Relaxed surfaces of Sc3RuN (Pm-3m)

Miller indices refer to the conventional cell with roughly a = 4.3 Å. A slab's termination, or an adsorbate's site, needn't be the most stable one. Unless it was free, the lattice is the bulk crystal's, which may come from another functional.

A (110) slab (5 N, 5 Ru and 15 Sc atoms), relaxed in r2SCAN with the first 13 atoms held:
25
Lattice="4.3324 0 0 0 6.127 0 0 0 30.2174" pbc="T T F"
Ru 0 0 12.045
Sc 0 3.063 12.045
N 2.166 3.063 12.045
Sc 2.166 1.532 13.577
Sc 2.166 4.595 13.577
Sc 0 0 15.109
N 2.166 0 15.109
Ru 0 3.063 15.109
Sc 2.166 1.532 16.64
Sc 2.166 4.595 16.64
Ru 0 0 18.172
Sc 0 3.063 18.172
N 2.166 3.063 18.172
Sc 2.166 4.281 7.933
N 2.166 0.036 8.93
Sc 0 0.24 8.926
Ru 0 3.462 9.285
Sc 2.166 1.935 10.16
Sc 2.166 4.978 10.756
Sc 2.166 4.978 19.461
Sc 2.166 1.935 20.058
Ru 0 3.462 20.932
N 2.166 0.036 21.288
Sc 0 0.24 21.291
Sc 2.166 4.281 22.284

A (110) slab (5 N, 5 Ru and 15 Sc atoms), relaxed in r2SCAN with the first 10 atoms held:
25
Lattice="4.3324 0 0 0 6.127 0 0 0 28.6857" pbc="T T F"
Sc 2.166 1.532 12.045
Sc 2.166 4.595 12.045
Sc 0 0 13.577
N 2.166 0 13.577
Ru 0 3.063 13.577
Sc 2.166 1.532 15.109
Sc 2.166 4.595 15.109
Ru 0 0 16.64
Sc 0 3.063 16.64
N 2.166 3.063 16.64
Sc 0 0 7.338
N 2.166 0 7.526
Ru 0 3.063 7.939
Sc 2.166 1.575 8.889
Sc 2.166 4.552 8.889
Sc 0 3.063 10.456
Ru 0 0 10.6
N 2.166 3.063 10.615
Sc 2.166 1.522 18.118
Sc 2.166 4.605 18.118
Sc 0 0 19.519
N 2.166 0 19.785
Ru 0 3.063 19.965
Sc 2.166 1.633 21.097
Sc 2.166 4.494 21.097

A (100) slab (4 N, 4 Ru and 12 Sc atoms), relaxed in r2SCAN with the first 10 atoms held:
20
Lattice="4.3324 0 0 0 4.3324 0 0 0 30.0634" pbc="T T F"
Ru 0 0 11.782
Sc 2.166 2.166 11.782
Sc 2.166 0 13.949
Sc 0 2.166 13.949
N 2.166 2.166 13.949
Ru 0 0 16.115
Sc 2.166 2.166 16.115
Sc 2.166 0 18.281
Sc 0 2.166 18.281
N 2.166 2.166 18.281
Sc 2.166 2.166 7.482
Ru 0 0 7.826
Sc 2.166 0 9.596
Sc 0 2.166 9.596
N 2.166 2.166 9.639
Sc 2.166 2.166 20.44
Ru 0 0 20.613
Sc 2.166 0 22.471
Sc 0 2.166 22.471
N 2.166 2.166 22.676

A (210) slab (6 N, 6 Ru and 18 Sc atoms), relaxed in r2SCAN with the first 10 atoms held:
30
Lattice="4.3324 0 0 0 9.6876 0 0 0 25.5563" pbc="T T F"
Sc 2.166 0 11.325
Sc 0 4.844 11.325
N 2.166 4.844 11.325
Sc 2.166 2.906 12.294
Ru 0 7.75 12.294
Sc 0 0.969 13.263
N 2.166 0.969 13.263
Sc 2.166 5.813 13.263
Ru 0 3.875 14.231
Sc 2.166 8.719 14.231
Sc 0 3.34 7.417
N 2.166 2.951 7.532
Sc 2.166 7.157 7.686
Sc 2.166 1.242 8.666
Ru 0 5.937 8.727
Sc 2.166 4.242 9.216
N 2.166 8.702 9.238
Sc 0 8.715 9.439
Ru 0 1.866 10.355
Sc 2.166 6.884 10.588
Sc 2.166 2.021 15.111
Sc 0 6.701 15.211
N 2.166 6.789 15.155
Ru 0 0.013 16.199
Sc 2.166 4.769 16.235
N 2.166 2.75 17.134
Sc 0 2.903 17.085
Sc 2.166 7.445 17.185
Ru 0 5.717 17.573
Sc 2.166 0.765 17.698

A (310) slab (8 N, 8 Ru and 24 Sc atoms), relaxed in r2SCAN with the first 12 atoms held:
40
Lattice="4.3324 0 0 0 13.7003 0 0 0 25.8602" pbc="T T F"
Sc 2.166 2.055 11.56
Sc 2.166 8.905 11.56
Sc 0 0 12.245
N 2.166 0 12.245
Ru 0 6.85 12.245
Sc 2.166 4.795 12.93
Sc 2.166 11.645 12.93
Ru 0 2.74 13.615
Sc 0 9.59 13.615
N 2.166 9.59 13.615
Sc 2.166 0.685 14.3
Sc 2.166 7.535 14.3
Sc 2.166 0.765 7.755
N 2.166 12.392 8.091
Sc 0 12.44 8.333
Ru 0 5.438 8.649
Sc 2.166 3.71 8.804
Sc 2.166 10.371 8.986
Ru 0 1.27 9.362
Sc 0 8.16 9.495
N 2.166 8.313 9.495
Sc 2.166 6.241 10.156
Sc 2.166 13.011 10.248
Ru 0 10.986 10.758
N 2.166 4.065 10.905
Sc 0 4.224 10.887
Sc 0 5.494 14.955
N 2.166 5.502 14.963
Ru 0 12.418 14.974
Sc 2.166 3.418 15.479
Sc 2.166 9.898 15.815
Ru 0 8.133 16.105
Sc 0 1.463 16.292
N 2.166 1.386 16.508
Sc 2.166 12.823 16.746
Sc 2.166 6.097 17.061
Ru 0 4.119 17.312
N 2.166 10.96 17.631
Sc 0 10.619 17.67
Sc 2.166 2.751 18.214
